Relaxed crystal structures

Nd2Rh2AuSi3 (Amm2), relaxed in r2SCAN:
{"group": "Amm2", "cell": {"a": 4.162, "b": 4.113, "c": 17.539}, "sites": [["Nd", "2a", 0, 0, 0], ["Nd", "2b", 0.5, 0, 0.2132], ["Rh", "2a", 0, 0, 0.3574], ["Rh", "2b", 0.5, 0, 0.8566], ["Au", "2a", 0, 0, 0.6427], ["Si", "2a", 0, 0, 0.7866], ["Si", "2b", 0.5, 0, 0.429], ["Si", "2b", 0.5, 0, 0.5673]]}

Rh2Pt2Au (I4/mmm), relaxed in r2SCAN:
{"group": "I4/mmm", "cell": {"a": 2.757, "c": 19.856}, "sites": [["Au", "2a", 0, 0, 0], ["Pt", "4e", 0, 0, 0.3917], ["Rh", "4e", 0, 0, 0.2051]]}

OsRhPt7Au (Pm), relaxed in r2SCAN:
{"group": "Pm", "cell": {"a": 6.228, "b": 3.923, "c": 6.239, "beta": 90.13}, "sites": [["Au", "1a", 0, 0, 0], ["Rh", "1a", 0.2089, 0, 0.4066], ["Pt", "1a", 0.407, 0, 0.789], ["Pt", "1a", 0.5887, 0, 0.2001], ["Pt", "1a", 0.8017, 0, 0.588], ["Os", "1b", 0.4962, 0.5, 0.4925], ["Pt", "1b", 0.6965, 0.5, 0.8839], ["Pt", "1b", 0.8892, 0.5, 0.3015], ["Pt", "1b", 0.1128, 0.5, 0.6913], ["Pt", "1b", 0.2999, 0.5, 0.1094]]}

Rh8PtAu (P4/mmm), relaxed in r2SCAN:
{"group": "P4/mmm", "cell": {"a": 2.713, "c": 19.369}, "sites": [["Au", "1a", 0, 0, 0], ["Rh", "2h", 0.5, 0.5, 0.1095], ["Rh", "2g", 0, 0, 0.2036], ["Rh", "2h", 0.5, 0.5, 0.3018], ["Rh", "2g", 0, 0, 0.398], ["Pt", "1d", 0.5, 0.5, 0.5]]}

Rh5AuBe4 (P4/mmm), relaxed in r2SCAN:
{"group": "P4/mmm", "cell": {"a": 2.766, "c": 15.145}, "sites": [["Au", "1a", 0, 0, 0], ["Rh", "2h", 0.5, 0.5, 0.1374], ["Be", "2g", 0, 0, 0.2281], ["Rh", "2h", 0.5, 0.5, 0.318], ["Be", "2g", 0, 0, 0.4095], ["Rh", "1d", 0.5, 0.5, 0.5]]}

Rh3Be2 (P4/mmm), no spin, relaxed in r2SCAN:
{"group": "P4/mmm", "cell": {"a": 2.754, "c": 14.768}, "sites": [["Rh", "1a", 0, 0, 0], ["Rh", "2h", 0.5, 0.5, 0.125], ["Be", "2g", 0, 0, 0.2231], ["Rh", "2h", 0.5, 0.5, 0.3128], ["Be", "2g", 0, 0, 0.407], ["Rh", "1d", 0.5, 0.5, 0.5]]}

Rh7Ir2Au (P4/mmm), relaxed in r2SCAN:
{"group": "P4/mmm", "cell": {"a": 2.711, "c": 19.329}, "sites": [["Au", "1a", 0, 0, 0], ["Rh", "2h", 0.5, 0.5, 0.1107], ["Ir", "2g", 0, 0, 0.2052], ["Rh", "2h", 0.5, 0.5, 0.3034], ["Rh", "2g", 0, 0, 0.4032], ["Rh", "1d", 0.5, 0.5, 0.5]]}

Rh5Ir3AuBe (P4mm), relaxed in r2SCAN:
{"group": "P4mm", "cell": {"a": 2.721, "c": 18.356}, "sites": [["Au", "1a", 0, 0, 0], ["Rh", "1b", 0.5, 0.5, 0.1162], ["Be", "1a", 0, 0, 0.188], ["Rh", "1b", 0.5, 0.5, 0.2664], ["Ir", "1a", 0, 0, 0.3698], ["Rh", "1b", 0.5, 0.5, 0.4728], ["Ir", "1a", 0, 0, 0.5765], ["Rh", "1b", 0.5, 0.5, 0.6806], ["Ir", "1a", 0, 0, 0.7849], ["Rh", "1b", 0.5, 0.5, 0.8837]]}

Rh4Ir5Au (P4mm), relaxed in PBEsol:
{"group": "P4mm", "cell": {"a": 2.707, "c": 19.275}, "sites": [["Au", "1a", 0, 0, 0], ["Rh", "1b", 0.5, 0.5, 0.1091], ["Ir", "1a", 0, 0, 0.2032], ["Rh", "1b", 0.5, 0.5, 0.3019], ["Ir", "1a", 0, 0, 0.4022], ["Ir", "1b", 0.5, 0.5, 0.4991], ["Rh", "1a", 0, 0, 0.5981], ["Ir", "1b", 0.5, 0.5, 0.6979], ["Ir", "1a", 0, 0, 0.7958], ["Rh", "1b", 0.5, 0.5, 0.8911]]}

Rh6Ir3Au (P4/mmm), relaxed in PBEsol:
{"group": "P4/mmm", "cell": {"a": 2.701, "c": 19.226}, "sites": [["Au", "1a", 0, 0, 0], ["Rh", "2h", 0.5, 0.5, 0.1097], ["Ir", "2g", 0, 0, 0.2045], ["Rh", "2h", 0.5, 0.5, 0.3022], ["Rh", "2g", 0, 0, 0.403], ["Ir", "1d", 0.5, 0.5, 0.5]]}

Rh6Ir3Au (P4/mmm), relaxed in r2SCAN:
{"group": "P4/mmm", "cell": {"a": 2.713, "c": 19.353}, "sites": [["Au", "1a", 0, 0, 0], ["Rh", "2h", 0.5, 0.5, 0.1105], ["Ir", "2g", 0, 0, 0.2048], ["Rh", "2h", 0.5, 0.5, 0.3023], ["Rh", "2g", 0, 0, 0.4033], ["Ir", "1d", 0.5, 0.5, 0.5]]}

Rh4Pt2AuBe3 (P4mm), relaxed in PBEsol:
{"group": "P4mm", "cell": {"a": 2.754, "c": 16.229}, "sites": [["Au", "1a", 0, 0, 0], ["Rh", "1b", 0.5, 0.5, 0.1259], ["Be", "1a", 0, 0, 0.2097], ["Rh", "1b", 0.5, 0.5, 0.2942], ["Be", "1a", 0, 0, 0.378], ["Rh", "1b", 0.5, 0.5, 0.4624], ["Be", "1a", 0, 0, 0.5451], ["Rh", "1b", 0.5, 0.5, 0.6314], ["Pt", "1a", 0, 0, 0.7492], ["Pt", "1b", 0.5, 0.5, 0.871]]}

RhPd2AuBe2 (P4/mmm), relaxed in PBEsol:
{"group": "P4/mmm", "cell": {"a": 2.78, "c": 9.597}, "sites": [["Au", "1a", 0, 0, 0], ["Pd", "2h", 0.5, 0.5, 0.2154], ["Be", "2g", 0, 0, 0.3623], ["Rh", "1d", 0.5, 0.5, 0.5]]}

Rh5AuAl4 (P4/mmm), relaxed in r2SCAN:
{"group": "P4/mmm", "cell": {"a": 2.965, "c": 15.611}, "sites": [["Au", "1a", 0, 0, 0], ["Rh", "2h", 0.5, 0.5, 0.1231], ["Al", "2g", 0, 0, 0.2092], ["Rh", "2h", 0.5, 0.5, 0.3105], ["Al", "2g", 0, 0, 0.4033], ["Rh", "1d", 0.5, 0.5, 0.5]]}

RhAl (Pm-3m), no spin, relaxed in r2SCAN:
{"group": "Pm-3m", "cell": {"a": 2.977}, "sites": [["Rh", "1a", 0, 0, 0], ["Al", "1b", 0.5, 0.5, 0.5]]}

Rh5AuGa4 (P4/mmm), relaxed in PBEsol:
{"group": "P4/mmm", "cell": {"a": 2.984, "c": 15.516}, "sites": [["Au", "1a", 0, 0, 0], ["Rh", "2h", 0.5, 0.5, 0.1199], ["Ga", "2g", 0, 0, 0.2062], ["Rh", "2h", 0.5, 0.5, 0.3091], ["Ga", "2g", 0, 0, 0.4024], ["Rh", "1d", 0.5, 0.5, 0.5]]}

Rh5AuZn4 (P4/mmm), relaxed in r2SCAN:
{"group": "P4/mmm", "cell": {"a": 2.972, "c": 15.643}, "sites": [["Au", "1a", 0, 0, 0], ["Rh", "2h", 0.5, 0.5, 0.1175], ["Zn", "2g", 0, 0, 0.2119], ["Rh", "2h", 0.5, 0.5, 0.3083], ["Zn", "2g", 0, 0, 0.4041], ["Rh", "1d", 0.5, 0.5, 0.5]]}
